Relaxed surfaces of Mo4Ti3C7 (P3m1)

Miller indices refer to the conventional cell with roughly a = 3.0 Å, c = 18.8 Å. A slab's termination, or an adsorbate's site, needn't be the most stable one. Unless it was free, the lattice is the bulk crystal's, which may come from another functional.

A (01-12) slab (35 C, 20 Mo and 15 Ti atoms), relaxed in r2SCAN with the first 28 atoms held:
70
Lattice="2.9755 0 0 0 19.4263 0 0 0 28.0484" pbc="T T F"
C 0 6.297 11.778
Ti 1.488 15.912 11.805
Mo 1.488 2.02 12.064
Mo 0 10.807 12.319
C 0 17.398 12.287
C 0 3.617 12.516
C 1.488 12.25 12.813
Ti 1.488 18.791 12.795
Mo 0 8.106 13.062
C 0 0.966 13.245
Ti 0 13.711 13.302
C 1.488 9.651 13.528
Mo 0 5.405 13.806
C 1.488 15.162 13.793
C 1.488 6.98 14.263
Ti 0 16.596 14.29
Mo 0 2.704 14.549
Mo 1.488 11.491 14.803
C 1.488 18.082 14.772
C 1.488 4.301 15
Ti 0 0.048 15.279
C 0 12.933 15.297
Mo 1.488 8.79 15.547
C 1.488 1.65 15.729
Ti 1.488 14.394 15.786
C 0 10.334 16.013
Mo 1.488 6.088 16.29
C 0 15.846 16.278
Mo 0 9.476 7.5
C 1.488 10.877 7.742
Mo 0 6.793 8.307
Ti 0 12.317 8.338
C 1.488 8.304 8.617
C 1.488 13.756 8.716
Mo 0 4.084 8.995
Ti 0 15.158 9.307
C 1.488 5.629 9.357
Mo 0 1.442 9.75
C 1.488 16.647 9.712
Mo 1.488 10.129 9.829
C 1.488 2.992 10.104
C 0 11.576 10.285
Ti 0 17.986 10.288
C 1.488 0.215 10.586
Mo 1.488 7.442 10.624
Ti 1.488 13.022 10.808
C 0 8.995 11.066
C 0 14.467 11.262
Mo 1.488 4.738 11.364
C 0 7.654 16.7
Ti 1.488 17.286 16.774
Mo 1.488 3.372 17.02
Mo 0 12.228 17.312
C 0 18.76 17.303
C 0 4.956 17.417
Ti 1.488 0.716 17.798
C 1.488 13.688 17.891
Mo 0 9.487 17.985
C 0 2.307 18.226
C 1.488 10.992 18.173
Ti 0 15.152 18.259
Mo 0 6.757 18.71
C 1.488 8.269 18.896
C 1.488 16.563 18.873
Ti 0 17.999 19.27
Mo 0 4.043 19.475
C 1.488 5.547 19.595
C 1.488 0.001 19.85
Ti 0 1.41 20.274
C 1.488 2.882 20.447

A (01-13) slab (35 C, 20 Mo and 15 Ti atoms), relaxed in r2SCAN with the first 28 atoms held:
70
Lattice="2.9755 0 0 -1.4877 20.2628 0 0 0 27.6664" pbc="T T F"
Ti 0 14.018 11.664
Mo 1.488 2.265 11.869
C 1.488 15.519 11.974
C 0 3.905 12.122
Mo 0 8.427 12.114
Ti 0 17.003 12.291
C 1.488 10.017 12.387
C 1.488 18.537 12.587
Ti 0 19.982 12.92
C 0 1.364 13.171
Mo 0 5.837 13.183
C 1.488 7.457 13.443
Mo 1.488 12 13.427
C 0 13.492 13.74
Ti 1.488 15.002 14.046
Mo 0 3.248 14.251
C 0 16.502 14.356
C 1.488 4.888 14.504
Mo 1.488 9.41 14.496
Ti 1.488 17.986 14.673
C 0 11 14.769
C 0 19.52 14.969
Ti 0 0.702 15.302
C 1.488 2.347 15.553
Mo 1.488 6.82 15.565
C 0 8.44 15.825
Mo 0 12.983 15.809
C 1.488 14.475 16.122
Mo 0 6.702 7.572
C 1.488 8.111 7.801
Mo 0 4.044 8.588
Mo 1.488 10.033 8.728
C 1.488 5.577 8.771
C 0 11.482 8.869
Ti 1.488 13.013 9.296
C 0 14.481 9.497
Mo 0 1.414 9.599
C 1.488 2.998 9.777
Mo 1.488 7.48 9.822
Ti 1.488 15.955 9.925
C 0 9.097 10.066
C 0 17.482 10.125
Ti 1.488 18.888 10.537
C 1.488 0.335 10.644
Mo 1.488 4.89 10.851
Mo 0 11.023 11.042
C 0 6.494 11.106
C 1.488 12.517 11.314
Ti 0 16.022 16.417
Mo 1.488 4.211 16.624
C 0 5.843 16.825
C 1.488 17.485 16.795
Mo 0 10.409 16.912
Ti 0 18.974 17.067
C 1.488 12.093 17.169
C 0 0.233 17.41
Ti 1.488 1.663 17.723
C 1.488 9.356 17.849
C 0 3.299 17.946
Mo 0 7.763 17.89
Mo 1.488 14.056 18.061
C 0 15.359 18.592
Ti 1.488 17.028 18.817
C 1.488 6.7 18.901
Mo 0 5.167 18.971
C 0 18.447 19.252
Ti 1.488 19.977 19.453
C 1.488 1.186 19.854
Ti 0 2.653 20.093
C 1.488 4.132 20.071

A (01-16) slab (42 C, 24 Mo and 18 Ti atoms), relaxed in r2SCAN with the first 28 atoms held:
84
Lattice="2.9755 0 0 0 24.2871 0 0 0 25.7263" pbc="T T F"
C 1.488 3.872 11.324
Ti 0 2.226 11.569
C 0 7.632 11.562
C 1.488 0.747 11.676
Mo 1.488 5.99 11.803
C 1.488 11.416 11.78
Ti 0 23.481 11.844
Mo 0 9.791 12.007
C 0 15.192 12.004
C 1.488 21.97 11.978
Ti 0 20.444 12.123
Mo 1.488 13.592 12.211
C 1.488 18.911 12.275
Mo 0 17.393 12.415
C 0 5.512 13.312
C 1.488 9.272 13.549
Ti 1.488 3.866 13.556
C 0 2.387 13.663
Ti 1.488 0.835 13.831
Mo 0 7.631 13.79
C 0 13.056 13.767
Mo 1.488 11.431 13.994
C 1.488 16.832 13.991
C 0 23.61 13.965
Ti 1.488 22.085 14.111
Mo 0 15.232 14.198
C 0 20.552 14.262
Mo 1.488 19.033 14.402
C 1.488 0.666 7.461
C 1.488 21.732 7.594
Ti 0 23.274 7.576
C 0 4.219 7.717
Ti 0 20.169 7.847
Mo 1.488 2.779 7.859
C 1.488 8.135 7.933
C 1.488 18.61 7.899
Mo 0 6.686 8.109
C 0 11.862 8.145
Ti 0 17.12 8.146
C 1.488 15.517 8.2
Mo 1.488 10.404 8.306
Mo 0 14.067 8.487
C 0 2.29 9.398
Ti 1.488 0.591 9.578
C 1.488 6.068 9.603
C 0 23.379 9.646
Mo 0 4.392 9.822
C 0 9.838 9.837
Ti 1.488 21.849 9.817
C 0 20.303 9.924
Mo 1.488 8.19 10.049
C 1.488 13.587 10.042
Ti 1.488 18.8 10.1
C 0 17.248 10.225
Mo 0 11.957 10.259
Mo 1.488 15.733 10.401
C 1.488 7.169 15.35
C 0 10.904 15.537
Ti 0 5.521 15.577
C 1.488 4.056 15.715
C 1.488 14.669 15.74
Ti 0 2.498 15.84
Mo 1.488 9.268 15.761
Mo 0 13.043 15.935
C 1.488 0.986 16.007
C 0 18.431 15.968
Ti 0 23.765 16.075
Mo 1.488 16.815 16.152
C 1.488 22.191 16.247
Mo 0 20.604 16.378
C 0 8.866 17.311
C 1.488 12.461 17.446
Ti 1.488 7.207 17.54
Mo 0 10.898 17.625
C 0 5.772 17.733
C 0 16.196 17.677
Ti 1.488 4.172 17.809
Mo 1.488 14.637 17.808
C 1.488 19.911 17.9
Mo 0 18.416 18.033
Ti 1.488 1.138 18.076
C 0 2.663 18.066
Mo 1.488 22.36 18.208
C 0 23.763 18.354

A (01-11) slab (28 C, 16 Mo and 12 Ti atoms), relaxed in r2SCAN with the first 22 atoms held:
56
Lattice="2.9755 0 0 -1.4877 18.9066 0 0 0 26.4319" pbc="T T F"
C 0 6.002 11.327
Ti 1.488 12.8 11.259
Ti 0 17.903 11.424
C 0 3.248 11.706
C 0 14.174 11.937
C 0 0.525 12.08
Mo 0 10.402 12.456
Ti 1.488 15.53 12.617
Mo 0 7.626 12.837
C 1.488 11.767 13.135
Mo 0 4.851 13.219
C 0 16.94 13.29
C 1.488 9.096 13.502
Mo 0 2.076 13.601
Ti 0 13.151 13.811
C 1.488 6.353 13.88
Ti 1.488 18.254 13.976
C 1.488 3.599 14.258
C 1.488 14.525 14.489
C 1.488 0.876 14.633
Mo 1.488 10.753 15.008
Ti 0 15.881 15.17
Mo 0 9.735 7.522
Mo 0 6.964 7.921
C 1.488 11.093 7.939
Mo 0 4.168 8.314
C 1.488 8.409 8.464
Mo 0 1.386 8.717
Ti 0 12.454 8.723
C 1.488 5.671 8.827
C 1.488 2.962 9.254
C 1.488 13.822 9.294
C 1.488 0.329 9.504
Mo 1.488 10.063 9.91
Ti 0 15.156 10.084
Mo 1.488 7.291 10.334
C 0 11.438 10.549
Mo 1.488 4.523 10.718
C 1.488 16.557 10.692
C 0 8.769 10.975
Mo 1.488 1.758 11.101
Mo 1.488 7.972 15.356
Mo 1.488 5.195 15.729
C 0 9.46 15.726
C 0 12.168 15.796
C 1.488 17.258 15.876
C 0 6.655 16.118
Mo 1.488 2.432 16.167
Ti 1.488 13.556 16.355
C 0 3.836 16.492
Ti 0 18.605 16.473
C 0 1.141 17.211
C 0 14.922 17.182
Ti 1.488 16.27 17.706
C 0 17.759 18.527
Ti 0 0.132 18.89
